Relaxed structures from a DFT study of Al on Si's site next to interstitial H in Si3N4 (P63/m)

They can include metastable forms, forms that only their symmetry keeps from distorting, and reference structures, such as a clean host or a free molecule. Many lattices were held, and may come from another functional. Learned potentials proposed many of the starting structures, and made any amorphous part.

A supercell with the defect (1 Al, 1 H, 96 N and 71 Si atoms, charge -1, net moment 1 μB), relaxed in HSE06:
169
Lattice="0 -13.173 0 11.4082 -6.5865 0 -3.8027 6.5865 11.6245" pbc="T T T"
N 8.62 -15.343 0.724
Si 5.389 -14.689 0.724
Si 10.025 -14.324 0.726
N 5.196 -12.967 0.725
N 1.382 -11.181 0.727
N 8.975 -11.203 0.727
Si -0.221 -10.499 0.727
Si 7.375 -10.498 0.726
N -0.006 -8.781 0.728
N 7.519 -8.821 0.726
N 4.774 -8.743 0.728
Si 1.588 -8.118 0.73
Al 9.21 -8.131 0.726
Si 6.212 -7.757 0.728
N 1.426 -6.393 0.728
N 8.972 -6.31 0.727
N 5.181 -4.609 0.727
Si 3.593 -3.913 0.727
N 1.037 -2.223 0.727
N 3.801 -2.196 0.725
Si 2.408 -1.165 0.727
H -0.092 -0.035 0.723
N 10.383 -17.565 2.188
Si 7.813 -15.842 2.179
N 6.232 -15.128 2.174
N 2.387 -13.383 2.18
N 9.998 -13.376 2.179
Si 5.177 -12.022 2.182
Si 2.206 -11.654 2.18
Si 9.819 -11.644 2.178
N 3.797 -10.98 2.184
N 6.586 -11.025 2.187
Si 4.004 -9.262 2.181
N 2.414 -8.567 2.189
N 6.178 -6.79 2.181
Si 1.389 -5.443 2.179
Si 8.976 -5.424 2.172
Si 6.013 -5.067 2.181
N 0.013 -4.412 2.184
N 2.793 -4.422 2.181
N 7.593 -4.374 2.202
Si 0.217 -2.69 2.201
N 10.076 -8.6 2.271
N 8.623 -15.34 3.631
Si 5.397 -14.691 3.628
Si 10.027 -14.323 3.631
N 5.199 -12.969 3.636
N 1.371 -11.204 3.635
N 8.977 -11.215 3.636
Si -0.215 -10.495 3.635
Si 7.395 -10.497 3.628
N -0.003 -8.779 3.644
N 4.822 -8.763 3.631
N 7.612 -8.782 3.648
Si 1.588 -8.11 3.639
Si 9.219 -8.112 3.642
Si 6.233 -7.742 3.627
N 1.417 -6.385 3.637
N 9.01 -6.377 3.635
N 5.176 -4.614 3.637
Si 3.592 -3.912 3.634
N 3.811 -2.197 3.629
Si 2.429 -1.159 3.637
N 1.056 -2.205 3.652
Si 5.181 -12.016 5.085
Si 2.21 -11.653 5.085
N 3.801 -10.975 5.084
N 6.586 -10.998 5.085
Si 4.017 -9.26 5.084
N 2.429 -8.558 5.089
N -1.404 -6.79 5.087
N 6.195 -6.792 5.085
Si 1.381 -5.431 5.085
Si 8.984 -5.435 5.083
Si -1.592 -5.065 5.085
Si 6.015 -5.066 5.085
N 0 -4.391 5.091
N 2.787 -4.415 5.088
N 7.605 -4.389 5.092
Si 0.216 -2.673 5.092
Si 7.819 -2.674 5.082
N -1.365 -1.962 5.113
N 6.236 -1.965 5.076
N 2.394 -0.205 5.088
N -1.02 2.176 5.089
N 8.631 -15.35 6.531
N 5.208 -12.964 6.535
N 1.375 -11.204 6.539
N 8.978 -11.206 6.539
Si -0.212 -10.5 6.54
Si 7.393 -10.497 6.537
N 0.003 -8.783 6.543
N 4.824 -8.76 6.537
N 7.608 -8.781 6.544
Si 1.594 -8.107 6.54
Si 9.201 -8.104 6.549
Si -1.377 -7.741 6.537
Si 6.229 -7.739 6.536
N 1.409 -6.381 6.538
N 9.012 -6.379 6.543
N 5.177 -4.617 6.539
Si 3.593 -3.911 6.539
N 1.025 -2.178 6.548
N 3.806 -2.195 6.529
Si 5.398 -1.516 6.528
Si 2.426 -1.154 6.542
Si 5.182 -12.021 7.995
N 3.803 -10.975 7.983
N 6.584 -10.995 7.988
Si 4.018 -9.262 7.99
N 2.432 -8.553 7.991
N -1.406 -6.792 7.99
N 6.199 -6.79 7.989
Si 1.38 -5.431 7.99
Si -1.593 -5.066 7.992
Si 6.013 -5.064 7.993
N -0.001 -4.391 7.991
N 2.784 -4.413 7.991
N 7.605 -4.389 7.991
Si 0.214 -2.674 7.998
Si 7.821 -2.672 7.987
N -1.373 -1.971 8
N 6.241 -1.96 7.964
N 2.393 -0.206 7.994
Si -2.424 1.156 7.994
Si 2.212 1.52 7.993
N -1.016 2.172 7.992
Si 7.39 -10.494 9.442
N 0.009 -8.784 9.445
N 4.82 -8.753 9.441
N 7.603 -8.778 9.438
Si 1.595 -8.106 9.443
Si -1.374 -7.745 9.442
Si 6.224 -7.735 9.444
N 1.397 -6.384 9.438
N -2.432 -4.619 9.443
N 5.174 -4.628 9.442
Si 3.593 -3.911 9.448
N 3.809 -2.196 9.428
Si -2.215 -1.523 9.446
Si 5.416 -1.525 9.435
N -2.387 0.202 9.444
N 5.207 0.209 9.443
N 1.374 1.972 9.441
Si -0.211 2.674 9.445
N -2.747 4.383 9.427
N 1.02 -2.178 9.451
Si 2.43 -1.157 9.452
N 6.273 -2.014 10.806
Si 5.174 -12.01 10.906
N 3.791 -10.961 10.874
N 6.58 -10.978 10.89
Si 4.011 -9.255 10.894
N 2.429 -8.541 10.897
N -1.415 -6.796 10.898
N 6.195 -6.79 10.897
Si 1.374 -5.436 10.893
Si -1.597 -5.068 10.898
Si 6.016 -5.057 10.9
N -0.005 -4.394 10.893
N 2.783 -4.439 10.889
N 7.618 -4.411 10.897
Si 0.201 -2.675 10.9
Si 7.822 -2.69 10.878
N -1.388 -1.981 10.895
N 2.375 -0.204 10.898
Si -2.414 1.144 10.901
Si 2.211 1.519 10.897
N -1.01 2.165 10.898
